Relaxed structures: Fm-3m Co2MnSi(110) on C2/m Nb2Se(100)

3 cells of Co2MnSi(110) on 2 of Nb2Se(100), with [1-1-2] along [010]; the film is strained by +0.4% and −3.5% in the plane and +1.7% along its normal. The learned potential PET-MAD placed the film on the substrate, for up to three pairs of terminations. DFT then relaxed up to 6 Å on each side of the interface, with the rest of the substrate held and the rest of the film rigid, and the same atoms of each slab alone.

The interface (36 Co, 18 Mn, 32 Nb, 16 Se and 18 Si atoms), relaxed in r2SCAN+rVV10:
120
Lattice="6.8528 0 0 0 9.3116 0 0 0 38.4" pbc="T T F"
Se 1.713 2.308 7.147
Se 5.14 2.308 7.147
Nb 3.425 4.332 7.299
Nb 6.851 4.332 7.299
Nb 1.715 6.531 7.647
Nb 5.142 6.531 7.647
Se 0 8.538 8.011
Se 3.426 8.538 8.011
Nb 0.002 1.603 9.131
Nb 3.428 1.603 9.131
Nb 1.714 3.943 9.502
Nb 5.14 3.943 9.502
Nb 0.001 6.265 9.8
Nb 3.427 6.265 9.8
Nb 1.712 8.632 10.088
Nb 5.138 8.632 10.088
Se 1.713 1.712 11.139
Se 5.14 1.712 11.139
Nb 0 3.658 11.921
Nb 3.426 3.658 11.921
Nb 1.713 5.97 11.945
Nb 5.14 5.97 11.945
Se 0 7.956 12.072
Se 3.426 7.956 12.072
Se 0 1.972 14.181
Se 3.426 1.972 14.181
Nb 1.713 3.958 14.309
Nb 5.14 3.958 14.309
Nb 0 6.27 14.332
Nb 3.426 6.27 14.332
Se 1.723 8.227 15.036
Se 5.127 8.227 15.06
Nb 1.72 1.341 16.145
Nb 5.133 1.338 16.16
Nb 0.003 3.68 16.527
Nb 3.435 3.686 16.539
Nb 1.714 5.927 16.73
Nb 5.149 5.934 16.747
Nb 0.014 8.313 17.009
Nb 3.406 8.307 17.075
Se 0.015 1.371 18.191
Se 3.404 1.373 18.231
Nb 1.722 3.325 18.787
Nb 5.131 3.27 18.941
Se 5.192 7.85 18.935
Se 1.665 7.699 18.958
Nb 3.563 5.75 19.12
Nb 6.788 5.697 19.112
Co 3.073 1.701 21.004
Mn 0.701 1.044 21.065
Co 0.578 3.463 21.103
Co 5.222 0.262 21.21
Mn 2.953 4.061 21.17
Co 5.218 4.874 21.229
Co 0.808 7.917 21.25
Mn 5.289 7.212 21.259
Co 3.003 6.422 21.445
Si 5.251 2.578 21.453
Si 0.725 5.664 21.541
Si 3.018 8.72 21.489
Co 1.801 0.279 23.235
Mn 4.107 1.019 23.227
Co 6.429 1.76 23.24
Si 1.823 2.568 23.193
Si 6.412 8.774 23.206
Co 4.086 3.36 23.283
Mn 6.393 4.113 23.274
Co 1.862 4.852 23.314
Si 4.138 5.659 23.301
Co 6.389 6.474 23.326
Mn 1.831 7.238 23.342
Co 4.161 7.974 23.33
Co 5.261 0.256 25.244
Co 2.973 1.775 25.242
Mn 0.692 1.015 25.262
Si 5.265 2.557 25.261
Co 0.699 3.351 25.259
Mn 2.981 4.111 25.293
Co 5.263 4.876 25.272
Si 0.699 5.666 25.283
Co 2.985 6.458 25.286
Mn 5.265 7.224 25.307
Co 0.68 7.992 25.285
Si 2.973 8.783 25.268
Co 1.837 0.237 27.259
Mn 4.121 1.013 27.259
Co 6.405 1.789 27.259
Si 1.837 2.565 27.259
Co 4.121 3.341 27.259
Mn 6.405 4.117 27.259
Co 1.837 4.893 27.259
Si 4.121 5.669 27.259
Co 6.405 6.444 27.259
Mn 1.837 7.221 27.259
Co 4.121 7.996 27.259
Si 6.405 8.772 27.259
Co 5.263 0.237 29.264
Mn 0.695 1.013 29.264
Co 2.979 1.789 29.264
Si 5.263 2.565 29.264
Co 0.695 3.341 29.264
Mn 2.979 4.117 29.264
Co 5.263 4.893 29.264
Si 0.695 5.669 29.264
Co 2.979 6.444 29.264
Mn 5.263 7.221 29.264
Co 0.695 7.996 29.264
Si 2.979 8.772 29.264
Co 1.837 0.237 31.268
Mn 4.121 1.013 31.268
Co 6.405 1.789 31.268
Si 1.837 2.565 31.268
Co 4.121 3.341 31.268
Mn 6.405 4.117 31.268
Co 1.837 4.893 31.268
Si 4.121 5.669 31.268
Co 6.405 6.444 31.268
Mn 1.837 7.221 31.268
Co 4.121 7.996 31.268
Si 6.405 8.772 31.268

The slab of C2/m Nb2Se(100) alone (32 Nb and 16 Se atoms), relaxed in r2SCAN+rVV10:
48
Lattice="6.8528 0 0 0 9.3116 0 0 0 25.6" pbc="T T F"
Se 1.713 2.308 6.825
Se 5.14 2.308 6.825
Nb 3.425 4.332 6.977
Nb 6.851 4.332 6.977
Nb 1.715 6.531 7.325
Nb 5.142 6.531 7.325
Se 0 8.538 7.689
Se 3.426 8.538 7.689
Nb 0.002 1.603 8.809
Nb 3.428 1.603 8.809
Nb 1.714 3.943 9.18
Nb 5.14 3.943 9.18
Nb 0.001 6.265 9.477
Nb 3.427 6.265 9.477
Nb 1.712 8.632 9.766
Nb 5.138 8.632 9.766
Se 1.713 1.712 10.817
Se 5.14 1.712 10.817
Nb 0 3.658 11.599
Nb 3.426 3.658 11.599
Nb 1.713 5.97 11.623
Nb 5.14 5.97 11.623
Se 0 7.956 11.75
Se 3.426 7.956 11.75
Se 0 1.972 13.859
Se 3.426 1.972 13.859
Nb 1.713 3.958 13.987
Nb 5.14 3.958 13.987
Nb 0 6.27 14.01
Nb 3.426 6.27 14.01
Se 1.713 8.223 14.785
Se 5.139 8.223 14.785
Nb 1.713 1.306 15.863
Nb 5.14 1.306 15.863
Nb 0 3.686 16.167
Nb 3.426 3.686 16.167
Nb 1.713 5.971 16.426
Nb 5.139 5.971 16.426
Nb 0 8.339 16.79
Nb 3.426 8.339 16.79
Se 0 1.415 17.917
Se 3.426 1.415 17.917
Nb 1.713 3.45 18.321
Nb 5.14 3.45 18.321
Nb 0 5.618 18.616
Nb 3.426 5.618 18.617
Se 1.713 7.629 18.772
Se 5.139 7.629 18.772

The strained slab of Fm-3m Co2MnSi(110) alone (36 Co, 18 Mn and 18 Si atoms), relaxed in r2SCAN+rVV10:
72
Lattice="6.8528 0 0 0 9.3116 0 0 0 23.04" pbc="T T F"
Mn 4.008 3.096 6.483
Mn 6.292 6.199 6.483
Mn 1.724 9.303 6.483
Co 4.066 0.72 6.578
Si 6.292 1.544 6.647
Co 1.666 2.367 6.578
Co 6.351 3.824 6.578
Si 1.724 4.648 6.647
Co 3.95 5.471 6.578
Co 1.782 6.928 6.578
Si 4.008 7.752 6.647
Co 6.234 8.575 6.578
Si 2.866 1.544 8.51
Si 5.15 4.648 8.51
Si 0.582 7.752 8.51
Co 0.594 0.748 8.558
Co 5.138 2.34 8.558
Mn 0.582 3.096 8.568
Co 2.878 3.852 8.558
Co 0.57 5.444 8.558
Mn 2.866 6.2 8.568
Co 5.162 6.956 8.558
Co 2.854 8.547 8.558
Mn 5.15 9.303 8.568
Co 4.005 0.756 10.537
Si 6.292 1.544 10.533
Co 1.728 2.331 10.537
Mn 4.008 3.096 10.545
Co 6.289 3.86 10.537
Si 1.724 4.648 10.533
Co 4.012 5.435 10.537
Mn 6.292 6.2 10.545
Co 1.72 6.964 10.537
Si 4.008 7.752 10.533
Co 6.296 8.539 10.537
Mn 1.724 9.303 10.545
Co 0.582 0.768 12.522
Si 2.866 1.544 12.522
Co 5.15 2.32 12.522
Mn 0.582 3.096 12.522
Co 2.866 3.872 12.522
Si 5.15 4.648 12.522
Co 0.582 5.424 12.522
Mn 2.866 6.2 12.522
Co 5.15 6.976 12.522
Si 0.582 7.752 12.522
Co 2.866 8.527 12.522
Mn 5.15 9.303 12.522
Co 4.008 0.768 14.527
Si 6.292 1.544 14.527
Co 1.724 2.32 14.527
Mn 4.008 3.096 14.527
Co 6.292 3.872 14.527
Si 1.724 4.648 14.527
Co 4.008 5.424 14.527
Mn 6.292 6.2 14.527
Co 1.724 6.976 14.527
Si 4.008 7.752 14.527
Co 6.292 8.527 14.527
Mn 1.724 9.303 14.527
Co 0.582 0.768 16.531
Si 2.866 1.544 16.531
Co 5.15 2.32 16.531
Mn 0.582 3.096 16.531
Co 2.866 3.872 16.531
Si 5.15 4.648 16.531
Co 0.582 5.424 16.531
Mn 2.866 6.2 16.531
Co 5.15 6.976 16.531
Si 0.582 7.752 16.531
Co 2.866 8.527 16.531
Mn 5.15 9.303 16.531
